Relaxed structures: I4/mmm In(110) on P2/c GdTaO4(11-1)

4 cells of In(110) on 1 of GdTaO4(11-1), with [1-1-1] along [101]; the film is strained by +4.8% and +1.0% in the plane and −4.5% along its normal. The learned potential PET-MAD placed the film on the substrate, for up to three pairs of terminations. DFT then relaxed up to 6 Å on each side of the interface, with the rest of the substrate held and the rest of the film rigid, and the same atoms of each slab alone.

The interface (Gd12In20O48Ta12), relaxed in r2SCAN+rVV10:
92
Lattice="6.959 0 0 3.3406 6.7157 0 0 0 43.2" pbc="T T F"
O 2.691 3.651 6.952
O 5.067 6.422 7.266
O 6.576 4.017 7.386
O 4.558 0.164 7.695
O 6.938 1.599 8.072
Ta 8.35 2.983 8.09
Gd 3.042 6.039 8.089
Gd 4.833 2.495 8.169
Ta 6.455 5.742 8.211
O 2.727 2.035 9.034
O 8.302 4.57 9.142
O 4.663 4.595 9.173
O 6.349 6.176 10.163
O 9.946 6.365 10.339
O 5.127 2.012 10.375
O 7.839 2.491 11.023
Ta 4.647 5.11 11.067
Gd 2.999 1.565 11.206
Ta 6.493 1.282 11.434
Gd 8.127 4.823 11.354
O 3.285 3.913 11.503
O 6.024 4.366 12.099
O 1.217 0.072 12.155
O 4.766 0.2 12.333
O 6.367 1.757 13.351
O 2.957 1.885 13.53
O 8.449 4.307 13.585
O 4.215 4.76 14.219
Ta 4.662 0.689 14.25
Gd 6.332 3.861 14.383
Gd 1.182 0.369 14.479
Ta 2.853 3.542 14.612
O 6.64 6.186 14.643
O 4.557 2.346 15.332
O 9.365 6.64 15.277
O 8.107 2.474 15.511
O 2.748 4.031 16.529
O 6.298 4.158 16.708
O 4.831 6.58 16.764
O 4.215 0.318 17.397
Ta 8.002 2.963 17.428
Gd 9.673 6.135 17.561
Gd 4.523 2.643 17.657
O 6.64 1.744 17.821
Ta 6.193 5.815 17.79
O 2.406 2.198 18.455
O 7.898 4.62 18.511
O 4.488 4.747 18.689
O 6.089 6.305 19.707
O 9.64 6.446 19.896
O 4.851 2.165 19.95
O 7.558 2.608 20.562
Ta 4.372 5.245 20.62
Gd 2.725 1.689 20.699
Gd 7.842 4.952 20.833
Ta 6.21 1.397 20.998
O 3.026 4.034 21.069
O 0.915 0.168 21.719
O 5.715 4.514 21.697
O 4.492 0.369 21.872
O 6.18 1.903 22.917
O 2.553 1.968 22.944
O 8.127 4.497 23.034
Ta 4.385 0.837 23.799
Ta 2.532 3.591 23.953
Gd 6.043 4.055 24.003
O 3.9 4.966 23.965
Gd 0.867 0.521 24.061
O 6.326 6.382 24.297
O 4.256 2.532 24.668
O 5.711 0.103 24.847
O 8.197 2.927 25.145
In 8.909 6.42 27.234
In 5.397 3.966 27.437
In 1.549 0.247 27.601
In 8.415 3.442 27.574
In 3.874 1.751 28.772
In 6.774 5.457 29.84
In 6.868 1.799 29.887
In 3.455 4.932 29.871
In 1.733 0.049 32.037
In 5.213 0.049 32.037
In 5.144 3.407 32.037
In 8.623 3.407 32.037
In 3.439 1.723 34.265
In 6.919 1.723 34.265
In 3.37 5.081 34.265
In 6.85 5.081 34.265
In 1.735 0.048 36.495
In 5.214 0.048 36.495
In 5.145 3.406 36.495
In 8.624 3.406 36.495

The strained slab of I4/mmm In(110) alone (In20), relaxed in r2SCAN+rVV10:
20
Lattice="6.959 0 0 3.3406 6.7157 0 0 0 22.4" pbc="T T F"
In 1.67 0.18 6.743
In 5.158 0.199 6.746
In 5.052 3.535 6.735
In 8.551 3.525 6.736
In 3.364 1.849 8.993
In 6.848 1.858 8.991
In 3.311 5.209 8.982
In 6.79 5.205 8.969
In 1.672 0.194 11.207
In 5.152 0.194 11.207
In 5.082 3.552 11.207
In 8.562 3.552 11.207
In 3.378 1.868 13.436
In 6.858 1.868 13.436
In 3.309 5.225 13.436
In 6.788 5.225 13.436
In 1.674 0.193 15.665
In 5.153 0.193 15.665
In 5.084 3.55 15.665
In 8.563 3.55 15.665
